Relaxed structures from a DFT study of an N vacancy near the interface of pseudomorphic Al0.25Ga0.75N on GaN(0001)

They can include metastable forms and reference structures, such as a clean host or a free molecule. Learned potentials proposed many of the starting structures, and made any amorphous part.

A periodic cell (Al40Ga280N319, charge -1), relaxed in HSE06:
639
Lattice="12.7344 11.0283 0 -12.7344 11.0283 0 0 0 25.7721" pbc="T T T"
N -0.008 1.837 0.71
N -4.788 4.593 0.72
N -1.598 4.591 0.71
N 1.585 4.592 0.706
N 4.77 4.59 0.701
N -0.002 7.348 0.66
N 6.361 7.348 0.667
N -6.375 7.351 0.67
N -3.191 7.353 0.715
N 3.176 7.35 0.701
N -11.147 10.105 0.715
N -7.967 10.107 0.711
N -4.779 10.106 0.711
N -1.599 10.104 0.71
N 1.588 10.106 0.71
N 4.767 10.105 0.712
N 7.954 10.104 0.716
N 11.134 10.102 0.72
N -9.556 12.867 0.66
N -6.372 12.865 0.709
N -3.189 12.863 0.667
N -0.006 12.866 0.712
N 3.176 12.864 0.669
N 6.358 12.866 0.717
N 9.54 12.862 0.679
N -4.783 15.618 0.711
N -1.596 15.619 0.714
N 1.583 15.62 0.715
N 4.769 15.621 0.716
N -3.19 18.378 0.715
N -0.006 18.377 0.671
N 3.177 18.381 0.714
Ga -3.19 3.67 1.334
Ga -0.006 3.674 1.339
Ga 3.177 3.669 1.328
Ga -4.787 6.435 1.336
Ga -1.591 6.432 1.327
Ga 1.582 6.432 1.328
Ga 4.772 6.431 1.324
Ga -9.556 9.189 1.348
Ga -6.374 9.184 1.333
Ga -3.189 9.188 1.346
Ga -0.005 9.179 1.329
Ga 3.177 9.184 1.341
Ga 6.36 9.181 1.334
Ga -7.971 11.95 1.329
Ga -4.777 11.947 1.332
Ga -1.602 11.946 1.332
Ga 1.59 11.946 1.333
Ga 4.763 11.946 1.335
Ga 7.955 11.946 1.339
Ga 11.132 11.947 1.334
Ga -11.144 11.95 1.327
Ga -6.376 14.702 1.341
Ga -3.19 14.695 1.333
Ga -0.006 14.701 1.348
Ga 3.177 14.696 1.337
Ga -4.787 17.46 1.333
Ga -1.593 17.461 1.336
Ga 1.582 17.462 1.336
Ga 4.774 17.463 1.336
Ga -0.005 20.21 1.337
Ga 9.544 9.186 1.351
Ga 6.359 14.702 1.351
N -3.188 3.673 3.294
N -0.004 3.675 3.296
N 3.18 3.673 3.288
N -4.782 6.434 3.295
N -1.593 6.434 3.289
N 1.587 6.433 3.288
N 4.773 6.432 3.286
N -9.554 9.189 3.302
N -6.371 9.187 3.293
N -3.187 9.19 3.3
N -0.004 9.187 3.289
N 3.18 9.188 3.296
N 6.363 9.187 3.293
N 9.547 9.189 3.304
N -11.144 11.948 3.289
N -7.964 11.947 3.289
N -4.777 11.947 3.291
N -1.597 11.947 3.292
N 1.59 11.947 3.292
N 4.769 11.947 3.294
N 7.956 11.947 3.297
N 11.137 11.947 3.294
N -6.371 14.703 3.296
N -3.187 14.7 3.292
N -0.003 14.703 3.302
N 3.18 14.701 3.295
N 6.362 14.703 3.305
N -4.78 17.461 3.292
N -1.593 17.461 3.295
N 1.587 17.461 3.296
N 4.773 17.462 3.296
N -0.003 20.215 3.296
Ga -0.003 1.837 3.925
Ga -4.778 4.595 3.93
Ga -1.595 4.595 3.925
Ga 1.589 4.594 3.923
Ga 4.771 4.594 3.924
Ga 3.18 7.349 3.924
Ga -6.371 7.352 3.934
Ga -3.186 7.35 3.927
Ga -0.003 7.351 3.928
Ga 6.363 7.35 3.928
Ga -11.146 10.11 3.928
Ga -7.961 10.11 3.928
Ga -4.78 10.109 3.928
Ga -1.594 10.108 3.927
Ga 1.587 10.108 3.925
Ga 4.772 10.108 3.927
Ga 7.954 10.108 3.931
Ga 11.14 10.109 3.93
Ga -9.554 12.866 3.928
Ga -6.371 12.864 3.925
Ga -3.187 12.865 3.931
Ga -0.004 12.864 3.929
Ga 3.18 12.865 3.933
Ga 6.363 12.864 3.932
Ga 9.548 12.866 3.932
Ga -4.778 15.622 3.926
Ga -1.596 15.623 3.93
Ga 1.589 15.623 3.931
Ga 4.771 15.624 3.932
Ga -3.187 18.378 3.93
Ga -0.003 18.38 3.935
Ga 3.18 18.379 3.931
N -0.001 1.838 5.884
N -4.776 4.596 5.888
N -1.593 4.596 5.884
N 1.592 4.596 5.882
N 4.775 4.595 5.881
N -6.368 7.352 5.891
N -3.185 7.352 5.885
N -0.001 7.353 5.884
N 3.183 7.353 5.881
N 6.367 7.353 5.884
N -11.144 10.11 5.886
N -7.959 10.109 5.886
N -4.777 10.109 5.886
N -1.593 10.11 5.885
N 1.59 10.11 5.883
N 4.775 10.111 5.885
N 7.958 10.111 5.888
N 11.142 10.11 5.888
N -9.551 12.866 5.885
N -6.367 12.865 5.883
N -3.184 12.866 5.887
N -0.001 12.866 5.886
N 3.182 12.867 5.889
N 6.366 12.867 5.889
N 9.55 12.867 5.889
N -4.775 15.624 5.884
N -1.593 15.624 5.887
N 1.591 15.624 5.889
N 4.774 15.625 5.89
N -3.184 18.381 5.887
N -0.001 18.381 5.891
N 3.183 18.381 5.889
Ga -3.184 3.677 6.523
Ga -0.001 3.677 6.519
Ga 3.183 3.677 6.518
Ga -4.775 6.434 6.525
Ga -1.593 6.433 6.52
Ga 1.591 6.434 6.518
Ga 4.775 6.434 6.516
Ga -9.552 9.192 6.524
Ga -6.368 9.191 6.525
Ga -3.184 9.19 6.523
Ga -0.001 9.191 6.52
Ga 3.183 9.191 6.518
Ga 6.367 9.191 6.521
Ga 9.551 9.191 6.524
Ga -11.144 11.948 6.52
Ga -7.959 11.947 6.52
Ga -4.776 11.947 6.522
Ga -1.592 11.947 6.523
Ga 1.591 11.947 6.522
Ga 4.775 11.948 6.523
Ga 7.959 11.949 6.525
Ga 11.142 11.949 6.523
Ga -6.367 14.704 6.518
Ga -3.184 14.705 6.522
Ga -0.001 14.705 6.524
Ga 3.183 14.706 6.525
Ga 6.367 14.706 6.526
Ga -4.775 17.462 6.521
Ga -1.592 17.462 6.524
Ga 1.592 17.462 6.526
Ga 4.774 17.462 6.526
Ga 0 20.221 6.525
N -3.182 3.678 8.479
N 0.002 3.678 8.477
N 3.187 3.677 8.473
N -4.773 6.434 8.481
N -1.592 6.434 8.475
N 1.594 6.436 8.473
N 4.78 6.436 8.47
N -9.55 9.193 8.483
N -6.366 9.191 8.481
N -3.182 9.191 8.481
N 0.001 9.193 8.475
N 3.186 9.195 8.475
N 6.37 9.194 8.476
N 9.554 9.194 8.482
N -11.142 11.949 8.475
N -7.956 11.947 8.476
N -4.773 11.947 8.478
N -1.59 11.948 8.479
N 1.593 11.95 8.478
N 4.778 11.951 8.479
N 7.962 11.951 8.481
N 11.144 11.95 8.479
N -6.362 14.704 8.475
N -3.18 14.705 8.478
N 0.002 14.706 8.482
N 3.185 14.707 8.481
N 6.37 14.708 8.484
N -4.772 17.463 8.476
N -1.589 17.463 8.48
N 1.594 17.464 8.482
N 4.776 17.464 8.482
N 0.002 20.222 8.481
Ga 0.003 1.84 9.116
Ga -4.77 4.598 9.122
Ga -1.59 4.598 9.116
Ga 1.596 4.598 9.11
Ga 4.78 4.598 9.107
Ga -6.365 7.353 9.118
Ga -3.181 7.351 9.12
Ga 0 7.354 9.108
Ga 3.188 7.355 9.107
Ga 6.371 7.355 9.11
Ga -11.142 10.114 9.12
Ga -7.956 10.111 9.119
Ga -4.774 10.11 9.119
Ga -1.59 10.111 9.117
Ga 1.592 10.112 9.114
Ga 4.779 10.113 9.114
Ga 7.961 10.114 9.117
Ga 11.146 10.115 9.121
Ga -9.549 12.866 9.109
Ga -6.365 12.865 9.115
Ga -3.182 12.867 9.114
Ga 0.001 12.866 9.117
Ga 3.185 12.869 9.115
Ga 6.37 12.868 9.119
Ga 9.555 12.87 9.12
Ga -4.771 15.626 9.114
Ga -1.591 15.626 9.117
Ga 1.595 15.627 9.119
Ga 4.776 15.627 9.12
Ga -3.181 18.382 9.117
Ga 0.002 18.384 9.117
Ga 3.185 18.383 9.121
N 0.005 1.841 11.07
N -4.765 4.599 11.079
N -1.588 4.6 11.07
N 1.603 4.602 11.064
N 4.786 4.601 11.059
N -3.178 7.349 11.076
N -6.363 7.354 11.072
N -0.001 7.357 11.059
N 3.194 7.358 11.059
N 6.375 7.358 11.062
N -11.142 10.117 11.076
N -7.953 10.111 11.075
N -4.773 10.11 11.076
N -1.588 10.112 11.073
N 1.592 10.114 11.069
N 4.784 10.117 11.069
N 7.963 10.117 11.073
N 11.15 10.119 11.078
N -9.547 12.863 11.059
N -6.362 12.864 11.07
N -3.18 12.868 11.068
N 0.003 12.866 11.074
N 3.187 12.87 11.068
N 6.372 12.869 11.074
N 9.559 12.873 11.075
N -4.765 15.628 11.069
N -1.589 15.628 11.074
N 1.598 15.629 11.076
N 4.777 15.629 11.077
N -3.177 18.383 11.073
N 0.004 18.386 11.071
N 3.187 18.383 11.078
Ga -3.172 3.68 11.725
Ga 0.007 3.681 11.697
Ga 3.199 3.673 11.692
Ga -4.771 6.437 11.72
Ga -1.584 6.432 11.719
Ga 1.597 6.448 11.692
Ga 4.785 6.439 11.702
Ga -9.55 9.197 11.708
Ga -6.364 9.189 11.718
Ga -3.179 9.188 11.707
Ga 0.003 9.19 11.712
Ga 3.19 9.197 11.695
Ga 6.373 9.193 11.71
Ga 9.556 9.197 11.703
Ga -4.77 11.948 11.715
Ga -1.591 11.949 11.714
Ga -11.139 11.957 11.72
Ga -7.957 11.95 11.713
Ga 1.597 11.951 11.713
Ga 4.778 11.954 11.713
Ga 7.967 11.955 11.716
Ga 11.151 11.958 11.725
Ga -6.359 14.706 11.696
Ga -3.178 14.704 11.712
Ga 0.004 14.707 11.703
Ga 3.187 14.706 11.715
Ga 6.373 14.709 11.706
Ga -4.771 17.466 11.71
Ga -1.585 17.467 11.714
Ga 1.593 17.467 11.717
Ga 4.78 17.467 11.718
Ga 0.005 20.223 11.719
N 3.214 3.637 13.639
N 0.02 3.689 13.639
N 1.573 6.479 13.638
N 3.192 9.203 13.64
N 9.559 9.199 13.649
N -6.351 14.704 13.64
N 0.005 14.707 13.65
N -3.165 3.651 13.686
N -1.552 6.443 13.68
N -4.798 6.455 13.679
N 4.818 6.457 13.658
N -9.553 9.2 13.656
N -6.364 9.157 13.677
N -3.178 9.184 13.655
N 0.003 9.159 13.67
N 6.375 9.163 13.668
N -11.114 11.979 13.68
N -7.984 11.965 13.671
N -4.74 11.961 13.674
N -1.618 11.964 13.674
N 1.625 11.968 13.672
N 4.751 11.973 13.671
N 7.997 11.973 13.674
N 11.129 11.98 13.686
N -3.175 14.67 13.671
N 3.188 14.675 13.674
N 6.374 14.712 13.652
N -4.796 17.483 13.668
N -1.555 17.483 13.673
N 1.565 17.484 13.676
N 4.807 17.486 13.677
N 0.007 20.192 13.678
Ga 1.63 4.617 14.228
Ga 0.011 1.872 14.325
Ga -4.766 4.598 14.299
Ga -1.558 4.589 14.325
Ga 4.793 4.599 14.277
Ga -3.169 7.346 14.307
Al -6.361 7.354 14.283
Al 0.008 7.353 14.275
Ga 3.197 7.364 14.277
Al 6.377 7.358 14.271
Ga -11.14 10.127 14.307
Ga -7.958 10.112 14.297
Ga -4.767 10.104 14.297
Ga -1.589 10.106 14.295
Ga 1.598 10.109 14.29
Ga 4.781 10.116 14.289
Ga 7.967 10.116 14.293
Ga 11.148 10.121 14.298
Al -9.545 12.873 14.275
Ga -6.362 12.869 14.291
Al -3.179 12.866 14.278
Ga 0.003 12.869 14.292
Al 3.187 12.87 14.278
Ga 6.373 12.875 14.294
Al 9.559 12.874 14.286
Ga -4.767 15.625 14.288
Ga -1.585 15.626 14.292
Ga 1.594 15.627 14.293
Ga 4.782 15.628 14.294
Ga -3.177 18.39 14.291
Al 0.004 18.389 14.281
Ga 3.185 18.392 14.298
N 1.661 4.635 16.138
N -4.797 4.578 16.248
N 4.844 4.588 16.225
N 0.004 7.348 16.166
N -6.363 7.352 16.177
N 3.214 7.412 16.225
N 6.383 7.36 16.163
N -1.62 10.086 16.249
N 1.624 10.092 16.245
N 4.754 10.104 16.242
N 7.994 10.098 16.246
N 11.116 10.105 16.247
N -9.55 12.871 16.166
N -6.362 12.898 16.246
N -3.181 12.863 16.172
N -0.001 12.901 16.247
N 3.182 12.87 16.172
N 6.368 12.909 16.247
N 9.55 12.869 16.173
N -4.79 15.608 16.241
N -1.556 15.609 16.246
N 1.561 15.611 16.248
N 4.804 15.613 16.248
N -3.176 18.421 16.244
N 0.002 18.39 16.175
N 0.006 1.936 16.295
N -1.505 4.552 16.295
N -3.163 7.366 16.263
N -11.119 10.122 16.263
N -7.989 10.095 16.25
N -4.738 10.081 16.253
N 3.181 18.43 16.254
Ga 3.223 3.681 16.831
Ga 4.797 6.443 16.84
Ga 1.616 6.463 16.831
Al 3.195 9.2 16.844
Ga 6.373 9.187 16.85
Al 9.555 9.197 16.85
Al -6.35 14.705 16.844
Al 0.002 14.704 16.848
Ga -4.775 17.468 16.848
Ga -3.169 3.665 16.87
Al 0.159 3.769 16.908
Ga -4.776 6.433 16.86
Ga -1.557 6.404 16.893
Al -9.561 9.21 16.856
Ga -6.369 9.182 16.856
Al -3.175 9.171 16.855
Ga 0.003 9.17 16.853
Ga -4.766 11.944 16.853
Ga -1.599 11.944 16.853
Ga 1.598 11.949 16.852
Ga -11.151 11.994 16.893
Ga -7.972 11.958 16.854
Ga 4.77 11.959 16.852
Ga 7.968 11.957 16.857
Ga 11.138 11.971 16.869
Ga -3.176 14.694 16.851
Ga 3.183 14.699 16.853
Al 6.369 14.711 16.852
Ga -1.581 17.47 16.852
Ga 1.584 17.473 16.854
Ga 4.78 17.474 16.856
Ga -0.001 20.224 16.859
N -3.177 9.149 18.747
N -9.583 9.222 18.748
N 3.192 9.206 18.734
N 9.531 9.165 18.74
N -6.345 14.698 18.734
N -0.004 14.699 18.739
N 6.328 14.708 18.741
N -3.288 3.607 18.804
N 3.258 3.641 18.777
N -1.53 6.319 18.843
N -4.818 6.449 18.815
N 1.599 6.514 18.777
N 4.824 6.457 18.795
N -0.012 9.13 18.808
N 6.361 9.149 18.806
N -6.379 9.153 18.811
N 7.952 11.949 18.812
N 11.028 11.898 18.803
N -8.015 11.967 18.808
N -4.747 11.95 18.809
N -1.63 11.953 18.809
N 1.613 11.957 18.808
N 4.729 11.97 18.808
N -11.21 12.062 18.843
N -3.177 14.658 18.807
N 3.167 14.666 18.809
N -4.807 17.47 18.805
N -1.559 17.476 18.81
N 1.553 17.482 18.81
N 4.792 17.492 18.812
N -0.009 20.182 18.814
Ga 1.505 4.544 19.146
Ga -4.818 4.589 19.418
Ga 4.798 4.596 19.403
Ga -3.153 7.292 19.416
Al 0.005 7.304 19.402
Al 6.37 7.35 19.406
Al -6.373 7.354 19.414
Ga 3.199 7.366 19.403
Ga -7.98 10.114 19.413
Ga -4.765 10.083 19.41
Ga -1.601 10.085 19.412
Ga 1.591 10.087 19.405
Ga 4.767 10.11 19.41
Ga 7.956 10.096 19.413
Ga 11.114 10.083 19.417
Ga -11.179 10.171 19.416
Al 9.51 12.847 19.414
Al -9.588 12.895 19.402
Ga -6.38 12.869 19.405
Al -3.189 12.856 19.41
Ga -0.008 12.866 19.411
Al 3.17 12.863 19.41
Ga 6.348 12.878 19.414
Ga -4.776 15.611 19.41
Ga -1.586 15.615 19.412
Ga 1.575 15.621 19.413
Ga 4.759 15.626 19.414
Ga -3.19 18.376 19.413
Al -0.003 18.385 19.414
Ga 3.167 18.411 19.413
Ga -0.229 2.013 19.471
Ga -1.558 4.312 19.472
N 1.512 4.549 21.26
N -0.012 7.343 21.295
N 6.364 7.347 21.298
N -6.377 7.351 21.305
N -9.564 12.861 21.295
N -3.19 12.86 21.3
N 3.171 12.863 21.301
N 9.527 12.856 21.311
N -0.008 18.378 21.304
N -0.024 1.845 21.438
N -4.833 4.573 21.38
N -1.6 4.573 21.438
N 4.801 4.574 21.364
N -3.193 7.382 21.373
N 3.18 7.381 21.364
N -11.122 10.089 21.373
N -8 10.09 21.372
N -4.749 10.084 21.37
N -1.63 10.083 21.371
N 1.616 10.083 21.366
N 4.735 10.086 21.371
N 7.98 10.082 21.374
N 11.094 10.075 21.38
N -6.375 12.899 21.365
N -0.009 12.899 21.37
N 6.35 12.901 21.375
N -4.813 15.598 21.37
N -1.566 15.6 21.372
N 1.548 15.603 21.372
N 4.79 15.605 21.374
N -3.192 18.408 21.373
N 3.173 18.42 21.372
Ga 3.141 3.678 21.915
Ga 1.571 6.395 21.915
Ga -3.212 3.657 21.991
Al -0.02 3.666 21.962
Ga -4.791 6.432 21.974
Ga -1.595 6.427 21.97
Ga 4.775 6.431 21.964
Al -9.563 9.194 21.971
Ga -6.377 9.181 21.971
Al -3.19 9.18 21.969
Ga -0.005 9.165 21.964
Al 3.174 9.179 21.968
Ga 6.357 9.174 21.972
Al 9.538 9.18 21.978
Ga -4.778 11.946 21.967
Ga -1.607 11.942 21.97
Ga 1.589 11.942 21.969
Ga 4.755 11.946 21.973
Ga 7.948 11.944 21.977
Ga 11.11 11.936 21.991
Ga -11.151 11.951 21.97
Ga -7.982 11.956 21.965
Al -6.38 14.699 21.967
Ga -3.191 14.689 21.971
Al -0.008 14.699 21.974
Ga 3.171 14.692 21.974
Al 6.348 14.702 21.979
Ga -4.791 17.458 21.972
Ga -1.591 17.462 21.974
Ga 1.576 17.465 21.973
Ga 4.772 17.467 21.973
Ga -0.01 20.21 21.975
N -3.205 3.627 23.95
N 3.169 3.637 23.898
N -0.005 3.674 23.87
N 1.55 6.44 23.898
N 4.804 6.449 23.924
N -4.82 6.45 23.935
N -1.567 6.454 23.937
N -6.376 9.149 23.93
N -0.006 9.145 23.926
N 6.357 9.145 23.931
N -9.559 9.188 23.867
N -3.192 9.186 23.866
N 3.175 9.185 23.864
N 9.539 9.182 23.874
N -11.113 11.961 23.937
N -8.001 11.966 23.926
N -4.748 11.963 23.927
N -1.633 11.962 23.929
N 1.617 11.962 23.928
N 4.729 11.962 23.932
N 7.977 11.96 23.937
N 11.088 11.957 23.95
N -6.374 14.7 23.863
N -3.19 14.66 23.93
N -0.008 14.7 23.869
N 3.173 14.661 23.933
N 6.352 14.7 23.874
N -4.817 17.475 23.931
N -1.564 17.477 23.933
N 1.55 17.478 23.932
N 4.8 17.479 23.932
N -0.009 20.175 23.935
Ga -0.009 1.84 24.519
Ga -4.793 4.59 24.537
Ga -1.596 4.588 24.519
Ga 1.579 4.588 24.518
Ga 4.764 4.585 24.511
Al -0.002 7.342 24.526
Ga 3.17 7.346 24.511
Al 6.358 7.346 24.538
Al -6.375 7.351 24.54
Ga -3.19 7.353 24.53
Ga -11.146 10.106 24.531
Ga -7.972 10.107 24.526
Ga -4.778 10.103 24.527
Ga -1.602 10.099 24.525
Ga 1.588 10.1 24.525
Ga 4.761 10.1 24.528
Ga 7.952 10.101 24.533
Ga 11.128 10.1 24.537
Al -9.56 12.87 24.526
Ga -6.375 12.867 24.525
Al -3.191 12.861 24.537
Ga -0.008 12.866 24.529
Al 3.174 12.862 24.54
Ga 6.355 12.867 24.534
Ga -4.789 15.615 24.527
Ga -1.595 15.616 24.531
Ga 1.579 15.618 24.532
Ga 4.768 15.619 24.533
Ga -3.192 18.379 24.532
Al -0.007 18.378 24.542
Ga 3.176 18.385 24.531
Al 9.535 12.859 24.551
